Relaxed structures: Fm-3m Ag(111) on Pnma Ca2Ge(100)

6 cells of Ag(111) on 1 of Ca2Ge(100), with [1-21] along [010]; the film is strained by +3.9% and −3.5% in the plane and +0.0% along its normal. The learned potential PET-MAD placed the film on the substrate, for up to three pairs of terminations. DFT then relaxed up to 6 Å on each side of the interface, with the rest of the substrate held and the rest of the film rigid, and the same atoms of each slab alone.

The interface (Ag30Ca24Ge12), relaxed in r2SCAN+rVV10:
66
Lattice="4.8228 0 0 0 8.9986 0 0 0 48" pbc="T T F"
Ca 1.204 7.314 7.348
Ca 1.201 3.648 7.821
Ge 3.615 5.561 8.443
Ge 1.206 0.964 8.915
Ca 3.618 8.479 9.541
Ca 3.62 2.901 10.427
Ca 1.208 6.122 10.794
Ca 1.205 0.69 11.882
Ge 3.617 8.071 12.535
Ge 1.206 3.572 12.588
Ca 3.617 5.186 13.29
Ca 3.617 1.605 14.325
Ca 1.206 7.394 14.606
Ca 1.206 3.813 15.64
Ge 3.617 5.427 16.343
Ge 1.206 0.927 16.396
Ca 3.617 8.312 17.098
Ca 3.617 2.895 18.133
Ca 1.206 6.104 18.414
Ca 1.206 0.687 19.448
Ge 1.206 3.572 20.204
Ge 3.617 8.071 20.15
Ca 3.617 5.186 20.906
Ca 3.617 1.605 21.94
Ca 1.206 7.394 22.221
Ca 1.206 3.813 23.256
Ge 1.206 0.94 24.006
Ge 3.617 5.427 23.958
Ca 3.617 8.302 24.717
Ca 3.617 2.873 25.668
Ca 1.205 6.07 26.084
Ca 1.206 0.499 27.093
Ge 3.617 8.04 27.675
Ge 1.204 3.479 27.783
Ca 3.616 5.33 28.662
Ca 3.619 1.856 28.985
Ag 1.18 3.674 30.581
Ag 3.614 8.103 30.553
Ag 1.197 0.696 31.183
Ag 1.195 6.678 31.151
Ag 3.585 5.141 31.482
Ag 3.575 2.301 31.636
Ag 0.564 8.203 33.542
Ag 0.665 2.225 33.613
Ag 0.629 5.218 33.579
Ag 2.993 6.776 33.601
Ag 2.998 0.626 33.652
Ag 3.003 3.764 33.8
Ag 4.769 0.725 35.993
Ag 2.357 2.225 35.993
Ag 4.769 3.725 35.993
Ag 2.357 5.224 35.993
Ag 4.769 6.724 35.993
Ag 2.357 8.224 35.993
Ag 1.648 0.727 38.328
Ag 4.06 2.227 38.328
Ag 1.648 3.726 38.328
Ag 4.06 5.226 38.328
Ag 1.648 6.726 38.328
Ag 4.06 8.226 38.328
Ag 3.337 0.726 40.684
Ag 0.926 2.226 40.684
Ag 3.337 3.726 40.684
Ag 0.926 5.226 40.684
Ag 3.337 6.725 40.684
Ag 0.926 8.225 40.684

The strained slab of Fm-3m Ag(111) alone (Ag30), relaxed in r2SCAN+rVV10:
30
Lattice="4.8228 0 0 0 8.9986 0 0 0 22.4" pbc="T T F"
Ag 1.294 0.726 6.506
Ag 3.705 2.225 6.51
Ag 1.294 3.726 6.509
Ag 3.706 5.226 6.508
Ag 1.294 6.725 6.508
Ag 3.705 8.225 6.508
Ag 2.993 0.725 8.863
Ag 0.582 2.224 8.864
Ag 2.993 3.727 8.863
Ag 0.581 5.224 8.864
Ag 2.992 6.726 8.863
Ag 0.582 8.225 8.863
Ag 4.705 0.726 11.203
Ag 2.293 2.226 11.203
Ag 4.705 3.725 11.203
Ag 2.293 5.225 11.203
Ag 4.705 6.725 11.203
Ag 2.293 8.225 11.203
Ag 1.585 0.728 13.538
Ag 3.996 2.227 13.538
Ag 1.585 3.727 13.538
Ag 3.996 5.227 13.538
Ag 1.585 6.727 13.538
Ag 3.996 8.226 13.538
Ag 3.274 0.727 15.894
Ag 0.862 2.227 15.894
Ag 3.274 3.727 15.894
Ag 0.862 5.226 15.894
Ag 3.274 6.726 15.894
Ag 0.862 8.226 15.894
